Relaxed structures: Fm-3m CaSe(100) on R-3m RbHoSe2(10-11)

8 cells of CaSe(100) on 4 of RbHoSe2(10-11), with [01-1] along [01-1-1]; the film is strained by −1.3% and −3.5% in the plane and +1.0% along its normal. The learned potential PET-MAD placed the film on the substrate, for up to three pairs of terminations. DFT then relaxed up to 6 Å on each side of the interface, with the rest of the substrate held and the rest of the film rigid, and the same atoms of each slab alone.

The interface (56 Ca, 24 Ho, 24 Rb and 104 Se atoms), relaxed in r2SCAN+rVV10:
208
Lattice="-2.0881 7.9901 0 -14.6166 -7.9901 0 0 0 56" pbc="T T F"
Rb -12.556 -3.032 6.949
Rb -6.292 4.958 6.949
Se -14.59 -0.622 7.931
Se -6.238 -0.622 7.931
Se -10.462 -0.687 7.969
Se -2.11 -0.687 7.969
Ho -14.63 -7.271 9.116
Ho -8.366 0.719 9.116
Ho -12.514 0.765 9.154
Ho -4.161 0.765 9.154
Se -12.544 -5.328 9.853
Se -10.427 2.602 9.909
Se -2.074 2.602 9.909
Se -6.28 2.662 9.853
Rb -14.667 -2.807 10.606
Rb -10.389 -2.826 10.629
Rb -6.315 -2.807 10.606
Rb -4.124 5.164 10.629
Se -12.539 -0.259 11.714
Se -8.341 -0.252 11.705
Se -4.186 -0.259 11.714
Se -2.077 7.738 11.705
Ho -12.529 -6.423 12.568
Ho -10.438 1.547 12.576
Ho -2.086 1.547 12.576
Ho -6.265 1.567 12.568
Se -14.617 -4.735 13.551
Se -10.441 -4.735 13.551
Se -8.352 3.255 13.551
Se -4.176 3.255 13.551
Rb -12.529 -2.183 14.381
Rb -8.352 -2.183 14.381
Rb -4.176 -2.183 14.381
Rb -2.088 5.807 14.381
Se -14.617 0.369 15.211
Se -10.441 0.369 15.211
Se -6.264 0.369 15.211
Se -2.088 0.369 15.211
Ho -14.617 -5.905 16.169
Ho -12.529 2.085 16.169
Ho -8.352 2.085 16.169
Ho -4.176 2.085 16.169
Se -12.529 -4.189 17.127
Se -8.352 -4.189 17.127
Se -6.264 3.801 17.127
Se -2.088 3.801 17.127
Rb -14.617 -1.637 17.957
Rb -10.441 -1.637 17.957
Rb -6.264 -1.637 17.957
Rb -4.176 6.353 17.957
Se -14.617 -7.075 18.787
Se -12.529 0.915 18.787
Se -8.352 0.915 18.787
Se -4.176 0.915 18.787
Ho -12.528 -5.359 19.744
Ho -10.441 2.631 19.744
Ho -6.264 2.631 19.744
Ho -2.088 2.631 19.744
Se -14.617 -3.643 20.702
Se -10.441 -3.643 20.702
Se -8.352 4.347 20.702
Se -4.176 4.347 20.702
Rb -12.529 -1.091 21.532
Rb -8.352 -1.091 21.532
Rb -4.176 -1.091 21.532
Rb -2.088 6.899 21.532
Se -12.528 -6.53 22.362
Se -10.441 1.46 22.362
Se -6.264 1.46 22.362
Se -2.088 1.46 22.362
Ho -14.607 -4.842 23.311
Ho -10.433 -4.838 23.317
Ho -8.359 3.163 23.342
Ho -4.188 3.175 23.286
Se -2.08 4.936 24.185
Se -6.279 4.956 24.217
Se -12.522 -3.068 24.253
Se -8.356 -3.089 24.267
Rb -6.345 -0.464 25.201
Rb -2.046 -0.506 25.17
Rb -14.687 -0.544 25.279
Rb -10.32 -0.531 25.303
Se -14.658 -5.972 25.926
Se -12.492 2 25.926
Se -4.205 2.118 25.909
Se -8.328 2.097 26.029
Ho -2.088 3.899 26.72
Ho -12.542 -4.239 26.75
Ho -6.281 3.959 26.789
Ho -8.319 -4.12 26.861
Se -10.494 -2.798 27.931
Se -6.279 -2.514 27.852
Se -4.146 5.343 27.87
Se -14.6 -2.846 27.984
Rb -3.959 -0.029 28.261
Rb -12.55 -0.225 28.397
Se -11.955 -5.957 30.823
Ca -14.431 -4.346 30.945
Ca -10.524 -3.375 30.915
Ca -6.62 -2.43 30.899
Se -1.312 1.072 30.88
Se -10.148 3.04 30.858
Se -9.102 -0.875 31.1
Se -6.223 4.012 31.055
Se -12.979 -1.844 31.24
Ca -15.527 -0.449 31.178
Se -5.162 0.081 31.176
Ca -7.667 1.562 31.214
Se -2.278 5.042 31.233
Ca -4.72 6.456 31.183
Ca -3.736 2.606 31.302
Ca -11.522 0.621 31.446
Ca -11.976 -5.888 34.05
Se -14.431 -4.434 34.039
Se -10.519 -3.432 34.032
Se -6.605 -2.427 34.036
Ca -1.259 1.082 34.045
Ca -13 -1.939 34.116
Se -2.686 -1.423 34.1
Ca -9.072 -0.949 34.068
Se -15.484 -0.396 34.094
Ca -5.182 0.057 34.108
Se -7.67 1.579 34.112
Ca -10.129 3.113 34.062
Ca -6.234 4.075 34.072
Ca -2.279 5.067 34.124
Se -11.567 0.606 34.203
Se -3.742 2.566 34.151
Se -11.959 -5.915 37.069
Ca -14.438 -4.417 37.069
Ca -10.523 -3.418 37.069
Ca -6.608 -2.419 37.069
Se -13.003 -1.92 37.069
Ca -2.693 -1.42 37.069
Se -9.087 -0.921 37.069
Ca -15.482 -0.422 37.069
Se -5.172 0.078 37.069
Ca -11.567 0.577 37.069
Se -1.257 1.077 37.069
Ca -7.652 1.576 37.069
Ca -3.737 2.575 37.069
Se -10.132 3.074 37.069
Se -6.216 4.073 37.069
Se -2.301 5.072 37.069
Ca -11.959 -5.915 40.057
Se -14.438 -4.417 40.057
Se -10.523 -3.418 40.057
Se -6.608 -2.419 40.057
Ca -13.003 -1.92 40.057
Se -2.693 -1.42 40.057
Ca -9.087 -0.921 40.057
Se -15.482 -0.422 40.057
Ca -5.172 0.078 40.057
Se -11.567 0.577 40.057
Ca -1.257 1.077 40.057
Se -7.652 1.576 40.057
Se -3.737 2.575 40.057
Ca -10.132 3.074 40.057
Ca -6.216 4.073 40.057
Ca -2.301 5.072 40.057
Se -11.959 -5.915 43.046
Ca -14.438 -4.417 43.046
Ca -10.523 -3.418 43.046
Ca -6.608 -2.419 43.046
Se -13.003 -1.92 43.046
Ca -2.693 -1.42 43.046
Se -9.087 -0.921 43.046
Ca -15.482 -0.422 43.046
Se -5.172 0.078 43.046
Ca -11.567 0.577 43.046
Se -1.257 1.077 43.046
Ca -7.652 1.576 43.046
Ca -3.737 2.575 43.046
Se -10.132 3.074 43.046
Se -6.216 4.073 43.046
Se -2.301 5.072 43.046
Ca -11.955 -5.915 46.043
Se -14.437 -4.417 46.005
Se -10.522 -3.418 46.005
Se -6.607 -2.419 46.005
Ca -12.999 -1.92 46.043
Se -2.692 -1.421 46.005
Ca -9.084 -0.921 46.043
Se -15.481 -0.422 46.005
Ca -5.169 0.078 46.043
Se -11.566 0.577 46.005
Ca -1.254 1.076 46.043
Se -7.651 1.576 46.005
Se -3.736 2.574 46.005
Ca -10.128 3.074 46.043
Ca -6.213 4.073 46.043
Ca -2.298 5.071 46.043
Ca -14.435 -4.418 48.922
Ca -10.52 -3.42 48.922
Ca -6.605 -2.421 48.922
Ca -2.69 -1.422 48.922
Ca -15.479 -0.423 48.922
Ca -11.564 0.575 48.922
Ca -7.649 1.574 48.922
Ca -3.734 2.573 48.922
Se -11.956 -5.916 49.046
Se -13 -1.921 49.046
Se -9.084 -0.923 49.046
Se -5.169 0.076 49.046
Se -1.254 1.075 49.046
Se -10.129 3.072 49.046
Se -6.213 4.071 49.046
Se -2.298 5.07 49.046

The strained slab of Fm-3m CaSe(100) alone (56 Ca and 56 Se atoms), relaxed in r2SCAN+rVV10:
112
Lattice="-2.0881 7.9901 0 -14.6166 -7.9901 0 0 0 32" pbc="T T F"
Se -11.958 -5.915 7.015
Se -13.002 -1.92 7.016
Se -9.084 -0.921 7.016
Se -5.17 0.078 7.017
Se -1.255 1.077 7.017
Se -10.13 3.075 7.016
Se -6.214 4.073 7.018
Se -2.301 5.073 7.016
Ca -14.437 -4.417 7.137
Ca -10.52 -3.417 7.137
Ca -6.604 -2.419 7.135
Ca -2.692 -1.419 7.136
Ca -15.481 -0.422 7.136
Ca -11.566 0.578 7.137
Ca -7.65 1.577 7.136
Ca -3.733 2.574 7.137
Ca -11.959 -5.914 10.007
Ca -13.003 -1.92 10.011
Ca -9.088 -0.92 10.009
Ca -5.173 0.079 10.011
Ca -1.258 1.078 10.012
Ca -10.132 3.074 10.012
Ca -6.216 4.073 10.009
Ca -2.301 5.072 10.008
Se -14.438 -4.416 10.052
Se -10.524 -3.416 10.052
Se -6.608 -2.418 10.051
Se -2.693 -1.419 10.052
Se -15.484 -0.42 10.051
Se -11.568 0.578 10.052
Se -7.653 1.578 10.052
Se -3.738 2.576 10.053
Se -11.958 -5.912 13.008
Ca -14.438 -4.414 13.008
Ca -10.523 -3.415 13.008
Ca -6.608 -2.416 13.008
Se -13.003 -1.917 13.008
Ca -2.692 -1.417 13.008
Se -9.087 -0.918 13.008
Ca -15.482 -0.419 13.008
Se -5.172 0.081 13.008
Ca -11.567 0.58 13.008
Se -1.257 1.08 13.008
Ca -7.652 1.579 13.008
Ca -3.737 2.578 13.008
Se -10.131 3.077 13.008
Se -6.216 4.076 13.008
Se -2.301 5.075 13.008
Ca -11.958 -5.912 15.997
Se -14.438 -4.414 15.997
Se -10.523 -3.415 15.997
Se -6.608 -2.416 15.997
Ca -13.003 -1.917 15.997
Se -2.692 -1.417 15.997
Ca -9.087 -0.918 15.997
Se -15.482 -0.419 15.997
Ca -5.172 0.081 15.997
Se -11.567 0.58 15.997
Ca -1.257 1.08 15.997
Se -7.652 1.579 15.997
Se -3.737 2.578 15.997
Ca -10.131 3.077 15.997
Ca -6.216 4.076 15.997
Ca -2.301 5.075 15.997
Se -11.958 -5.912 18.985
Ca -14.438 -4.414 18.985
Ca -10.523 -3.415 18.985
Ca -6.608 -2.416 18.985
Se -13.003 -1.917 18.985
Ca -2.692 -1.417 18.985
Se -9.087 -0.918 18.985
Ca -15.482 -0.419 18.985
Se -5.172 0.081 18.985
Ca -11.567 0.58 18.985
Se -1.257 1.08 18.985
Ca -7.652 1.579 18.985
Ca -3.737 2.578 18.985
Se -10.131 3.077 18.985
Se -6.216 4.076 18.985
Se -2.301 5.075 18.985
Se -14.437 -4.414 21.944
Se -10.522 -3.415 21.944
Se -6.607 -2.416 21.944
Se -2.692 -1.418 21.944
Se -15.481 -0.419 21.944
Se -11.566 0.58 21.944
Se -7.651 1.579 21.944
Se -3.736 2.577 21.944
Ca -11.955 -5.912 21.982
Ca -12.999 -1.917 21.982
Ca -9.084 -0.918 21.982
Ca -5.169 0.081 21.982
Ca -1.254 1.079 21.982
Ca -10.128 3.077 21.982
Ca -6.213 4.076 21.982
Ca -2.298 5.074 21.982
Ca -14.435 -4.415 24.862
Ca -10.52 -3.417 24.862
Ca -6.605 -2.418 24.862
Ca -2.69 -1.419 24.862
Ca -15.479 -0.42 24.862
Ca -11.564 0.579 24.862
Ca -7.649 1.577 24.862
Ca -3.734 2.576 24.862
Se -11.955 -5.913 24.985
Se -13 -1.918 24.985
Se -9.084 -0.92 24.985
Se -5.169 0.079 24.985
Se -1.254 1.078 24.985
Se -10.128 3.075 24.985
Se -6.213 4.074 24.985
Se -2.298 5.073 24.985
